Relaxed surfaces of HfMgLi2As4Cs4 (I-42m)

Miller indices refer to the conventional cell with roughly a = 6.5 Å, c = 16.8 Å. A slab's termination, or an adsorbate's site, needn't be the most stable one. Unless it was free, the lattice is the bulk crystal's, which may come from another functional.

A (001) slab (8 As, 8 Cs, 2 Hf, 4 Li and 2 Mg atoms), relaxed in r2SCAN+rVV10:
24
Lattice="6.4699 0 0 0 6.4699 0 0 0 30.9537" pbc="T T F"
Cs 1.688 1.688 8.145
Cs 4.782 4.782 8.145
As 4.914 1.556 9.834
As 1.556 4.914 9.834
Hf 0 0 11.235
Li 3.235 0 11.232
Li 0 3.235 11.232
Mg 3.235 3.235 11.229
As 1.552 1.552 12.637
As 4.918 4.918 12.637
Cs 4.76 1.71 14.295
Cs 1.71 4.76 14.295
Cs 1.525 1.525 16.658
Cs 4.945 4.945 16.658
As 4.787 1.683 18.317
As 1.683 4.787 18.317
Mg 0 0 19.725
Li 3.235 0 19.721
Li 0 3.235 19.721
Hf 3.235 3.235 19.719
As 1.679 1.679 21.12
As 4.791 4.791 21.12
Cs 4.923 1.547 22.809
Cs 1.547 4.923 22.809

A (001) slab (12 As, 12 Cs, 3 Hf, 6 Li and 3 Mg atoms), relaxed in r2SCAN+rVV10 with the first 12 atoms held:
36
Lattice="6.4699 0 0 0 6.4699 0 0 0 39.4387" pbc="T T F"
Cs 1.53 1.53 16.675
Cs 4.94 4.94 16.675
As 4.786 1.684 18.303
As 1.684 4.786 18.303
Mg 0 0 19.719
Li 3.235 0 19.719
Li 0 3.235 19.719
Hf 3.235 3.235 19.719
As 1.684 1.684 21.136
As 4.786 4.786 21.136
Cs 4.94 1.53 22.764
Cs 1.53 4.94 22.764
Cs 1.688 1.688 8.145
Cs 4.782 4.782 8.145
As 4.914 1.556 9.834
As 1.556 4.914 9.834
Hf 0 0 11.235
Li 3.235 0 11.232
Li 0 3.235 11.232
Mg 3.235 3.235 11.229
As 1.552 1.552 12.637
As 4.918 4.918 12.637
Cs 4.76 1.71 14.295
Cs 1.71 4.76 14.295
Cs 1.71 1.71 25.143
Cs 4.76 4.76 25.143
As 4.918 1.552 26.802
As 1.552 4.918 26.802
Hf 0 0 28.204
Li 3.235 0 28.206
Li 0 3.235 28.206
Mg 3.235 3.235 28.21
As 1.556 1.556 29.605
As 4.914 4.914 29.605
Cs 4.782 1.688 31.294
Cs 1.688 4.782 31.294
